Relaxed crystal structures

La3OsO7 (Cmcm), relaxed in r2SCAN:
{"group": "Cmcm", "cell": {"a": 11.211, "b": 7.509, "c": 7.636}, "sites": [["La", "4a", 0, 0, 0], ["La", "8g", 0.2235, 0.3105, 0.25], ["Os", "4b", 0, 0.5, 0], ["O", "4c", 0, 0.4299, 0.25], ["O", "8g", 0.1303, 0.0306, 0.25], ["O", "16h", 0.1235, 0.3168, 0.538]]}

La3Ir2O10 (C2/m), relaxed in r2SCAN:
{"group": "C2/m", "cell": {"a": 7.889, "b": 8.048, "c": 6.915, "beta": 115.81}, "sites": [["La", "2a", 0, 0, 0], ["La", "4h", 0, 0.2568, 0.5], ["Ir", "4i", 0.3659, 0, 0.8175], ["O", "4i", 0.0964, 0, 0.7152], ["O", "4i", 0.3212, 0, 0.5204], ["O", "4i", 0.361, 0, 0.1066], ["O", "8j", 0.1394, 0.2606, 0.213]]}

La3Os2O10 (C2/m), relaxed in r2SCAN:
{"group": "C2/m", "cell": {"a": 7.908, "b": 7.972, "c": 6.967, "beta": 115.77}, "sites": [["La", "2a", 0, 0, 0], ["La", "4h", 0, 0.2576, 0.5], ["Os", "4i", 0.3674, 0, 0.8232], ["O", "4i", 0.0974, 0, 0.7174], ["O", "4i", 0.3255, 0, 0.5258], ["O", "4i", 0.3587, 0, 0.1033], ["O", "8j", 0.1383, 0.263, 0.2113]]}
